Relaxed structures from a DFT study of Mn on Si's site in SiC (P63mc); 4H polytype, on the hexagonal site of Si

They can include metastable forms, forms that only their symmetry keeps from distorting, and reference structures, such as a clean host or a free molecule. Many lattices were held, and may come from another functional. Learned potentials proposed many of the starting structures, and made any amorphous part.

A supercell with the defect (80 C, 1 Mn and 79 Si atoms, charge +1, net moment 2 μB), relaxed in HSE06:
160
Lattice="-6.1558 10.6622 0 7.6948 -2.6655 -10.0772 -12.3116 -5.3311 0" pbc="T T T"
Si -0.006 -5.329 -10.071
Si 1.539 -2.66 -10.074
Si 4.62 -2.659 -10.075
Si -6.162 -0.007 -10.075
Si -3.078 -0.008 -10.072
Si 0.006 -0.005 -10.074
Si -7.703 2.663 -10.075
Si 1.548 2.663 -10.074
Si 0.007 5.333 -10.071
C -6.156 -5.331 -8.19
C -3.078 -5.331 -8.189
C -7.696 -2.665 -8.189
C -4.617 -2.666 -8.189
C -1.537 -2.665 -8.188
C 1.539 -2.664 -8.186
C 4.618 -2.664 -8.186
C -9.233 0 -8.187
C -6.156 -0.001 -8.186
C -3.077 -0.001 -8.185
C 0.001 -0.001 -8.186
C 3.079 0.001 -8.186
C -10.772 2.664 -8.189
C -7.696 2.666 -8.186
C -4.615 2.667 -8.192
C -1.54 2.666 -8.193
C 1.54 2.666 -8.187
C -6.156 5.332 -8.185
C -3.078 5.33 -8.193
C 0.001 5.331 -8.186
Si -4.618 -6.223 -7.568
Si -6.159 -3.553 -7.568
Si -3.076 -3.553 -7.568
Si 0 -3.552 -7.557
Si -7.697 -0.889 -7.558
Si -4.618 -0.89 -7.562
Si -1.537 -0.89 -7.557
Si 1.54 -0.888 -7.556
Si 4.617 -0.888 -7.561
Si -9.235 1.775 -7.558
Si -6.159 1.775 -7.559
Si -3.079 1.775 -7.56
Si 0.002 1.775 -7.559
Si 3.078 1.777 -7.558
Si -7.697 4.442 -7.562
Si -4.618 4.443 -7.559
Si -1.538 4.443 -7.56
Si 1.54 4.442 -7.556
Si -3.078 7.111 -7.558
Si 0 7.108 -7.558
C -7.696 -6.22 -5.66
C -9.235 -3.554 -5.661
C -6.16 -3.553 -5.669
C -3.077 -3.553 -5.668
C -10.774 -0.889 -5.662
C -7.697 -0.889 -5.661
C -4.618 -0.889 -5.661
C -1.54 -0.889 -5.661
C 1.54 -0.888 -5.661
C -12.313 1.776 -5.662
C -9.235 1.776 -5.662
C -6.157 1.777 -5.664
C -3.08 1.776 -5.664
C -0.003 1.777 -5.664
C -10.774 4.439 -5.669
C -7.696 4.443 -5.66
C -4.619 4.442 -5.664
C -1.542 4.441 -5.665
C -6.156 7.109 -5.661
C -3.078 7.108 -5.663
Si -6.15 -5.327 -5.069
Si -4.619 -2.671 -5.071
Si -9.24 5.334 -5.071
Si -7.7 -2.663 -5.043
Si -1.535 -2.663 -5.042
Si -9.236 -0.001 -5.04
Si -6.159 0 -5.043
Si -3.076 0 -5.042
Si 0.001 0.002 -5.041
Si 3.077 0.003 -5.04
Si -10.773 2.661 -5.043
Si -7.696 2.664 -5.043
Si -4.617 2.666 -5.041
Si -1.54 2.666 -5.041
Si 1.537 2.666 -5.041
Si -6.154 5.334 -5.041
Si -3.078 5.331 -5.041
Si -0.002 5.329 -5.041
Si -4.615 7.998 -5.04
Si -1.537 7.995 -5.041
C -4.62 -2.635 -3.157
C -12.315 -0.004 -3.15
C -6.153 0.002 -3.152
C -3.079 -0.003 -3.151
C 0.002 0.001 -3.15
C -13.85 2.666 -3.15
C -7.692 2.665 -3.152
C -4.617 2.665 -3.15
C -1.542 2.663 -3.151
C -12.336 5.316 -3.158
C -9.208 5.312 -3.157
C -6.156 5.33 -3.15
C -3.08 5.331 -3.151
C -9.232 -5.332 -3.149
C -10.775 -2.666 -3.15
C -7.701 -2.663 -3.149
C -9.235 -0.001 -3.149
C -10.774 2.657 -3.149
C -7.689 7.999 -3.149
C -4.613 7.997 -3.149
Si -10.774 -4.44 -2.518
Si -7.712 -4.426 -2.506
Si -12.314 -1.78 -2.52
Si -9.242 -1.775 -2.519
Si -6.182 -1.771 -2.503
Si -3.051 -1.768 -2.505
Si -13.85 0.885 -2.518
Si -10.775 0.878 -2.519
Si -7.7 0.885 -2.515
Si -4.614 0.891 -2.516
Si -1.534 0.89 -2.519
Si -12.304 3.53 -2.506
Si -9.242 3.526 -2.504
Si -15.387 3.554 -2.516
Si -6.152 3.554 -2.516
Si -3.077 3.554 -2.52
Mn -10.769 6.222 -2.53
Si -7.672 6.237 -2.505
Si -4.612 6.222 -2.518
Si -6.145 8.89 -2.518
C -10.773 -4.443 -0.623
C -12.311 -1.778 -0.624
C -9.233 -1.777 -0.623
C -6.16 -1.772 -0.619
C -13.85 0.886 -0.623
C -10.771 0.887 -0.623
C -7.694 0.888 -0.622
C -4.615 0.888 -0.622
C -1.536 0.889 -0.624
C -12.312 3.546 -0.619
C -9.23 3.546 -0.619
C -15.388 3.554 -0.621
C -6.154 3.554 -0.622
C -3.077 3.554 -0.624
C -13.857 6.221 -0.619
C -10.77 6.22 -0.606
C -7.686 6.221 -0.619
C -4.613 6.22 -0.623
C -9.227 8.891 -0.619
C -6.153 8.885 -0.623
Si -10.775 -2.667 -0.003
Si -12.313 -0.003 -0.003
Si -9.234 -0.002 0
Si 0 -0.001 -0.002
Si -4.615 2.665 0
Si -1.539 2.666 -0.004
Si -12.334 5.317 -0.004
Si -9.21 5.317 -0.004
Si -3.078 5.329 -0.002
Si -10.772 8.022 -0.002
Si -4.616 7.995 0.001
